Relaxed crystal structures

MgZnO2 (I41/amd), relaxed in r2SCAN:
{"group": "I4_1/amd", "origin": 1, "cell": {"a": 4.229, "c": 8.507}, "sites": [["Zn", "4a", 0, 0, 0], ["Mg", "4b", 0, 0, 0.5], ["O", "8e", 0, 0, 0.2539]]}

Li3Zn2SbO6 (C2/m), relaxed in r2SCAN:
{"group": "C2/m", "cell": {"a": 5.245, "b": 9.036, "c": 5.182, "beta": 110.18}, "sites": [["Sb", "2a", 0, 0, 0], ["Zn", "4g", 0, 0.3336, 0], ["Li", "2d", 0, 0.5, 0.5], ["Li", "4h", 0, 0.1709, 0.5], ["O", "4i", 0.7629, 0, 0.2283], ["O", "8j", 0.2349, 0.1575, 0.2355]]}

Mg5Zn4O9 (P-3m1), relaxed in r2SCAN:
{"group": "P-3m1", "cell": {"a": 2.997, "c": 21.934}, "sites": [["Mg", "1a", 0, 0, 0], ["Zn", "2d", "2/3", "1/3", 0.1112], ["Mg", "2d", "1/3", "2/3", 0.2224], ["Zn", "2c", 0, 0, 0.3336], ["Mg", "2d", "2/3", "1/3", 0.4448], ["O", "2d", "1/3", "2/3", 0.0541], ["O", "2c", 0, 0, 0.1683], ["O", "2d", "2/3", "1/3", 0.2765], ["O", "2d", "1/3", "2/3", 0.3907], ["O", "1b", 0, 0, 0.5]]}

Mg5Zn4O9 (C2/m), relaxed in r2SCAN:
{"group": "C2/m", "cell": {"a": 15.574, "b": 8.991, "c": 5.173, "beta": 109.55}, "sites": [["Mg", "2a", 0, 0, 0], ["Zn", "4g", 0, 0.3332, 0], ["Zn", "4i", 0.3334, 0, 0.0012], ["Zn", "8j", 0.3333, 0.3336, -0.0009], ["Mg", "2d", 0, 0.5, 0.5], ["Mg", "4h", 0, 0.1669, 0.5], ["Mg", "4i", 0.8334, 0, 0.4976], ["Mg", "8j", 0.3337, 0.1672, 0.5013], ["O", "4i", 0.9183, 0, 0.2536], ["O", "4i", 0.251, 0, 0.2579], ["O", "4i", 0.584, 0, 0.2561], ["O", "8j", 0.9174, 0.3333, 0.2572], ["O", "8j", 0.2508, 0.3332, 0.2566], ["O", "8j", 0.5832, 0.3353, 0.255]]}

Mg5Zn4O9 (C2/m), relaxed in r2SCAN:
{"group": "C2/m", "cell": {"a": 9.487, "b": 4.228, "c": 8.986, "beta": 108.66}, "sites": [["Mg", "2a", 0, 0, 0], ["Mg", "4i", 0.3352, 0, 0.1117], ["Zn", "4i", 0.6677, 0, 0.2222], ["Zn", "4i", -0.0007, 0, 0.3322], ["Mg", "4i", 0.3333, 0, 0.4447], ["O", "2b", 0, 0.5, 0], ["O", "4i", 0.8348, 0, 0.1069], ["O", "4i", 0.1695, 0, 0.221], ["O", "4i", 0.4975, 0, 0.3347], ["O", "4i", 0.831, 0, 0.4461]]}

Mg5Zn4O9 (Cmc21), relaxed in r2SCAN:
{"group": "Cmc2_1", "cell": {"a": 9.762, "b": 16.938, "c": 5.142}, "sites": [["Mg", "4a", 0, 0.1118, 0], ["Zn", "4a", 0, 0.4443, -0.006], ["Zn", "4a", 0, 0.778, 0.0004], ["Zn", "8b", 0.3333, 0.1113, -0.0016], ["Mg", "8b", 0.3317, 0.4445, 0.0001], ["Mg", "8b", 0.3345, 0.7779, -0.002], ["O", "4a", 0, 0.1101, 0.3855], ["O", "4a", 0, 0.4444, 0.3816], ["O", "4a", 0, 0.7778, 0.3868], ["O", "8b", 0.3329, 0.1116, 0.3846], ["O", "8b", 0.3344, 0.4447, 0.3849], ["O", "8b", 0.3324, 0.7773, 0.3828]]}
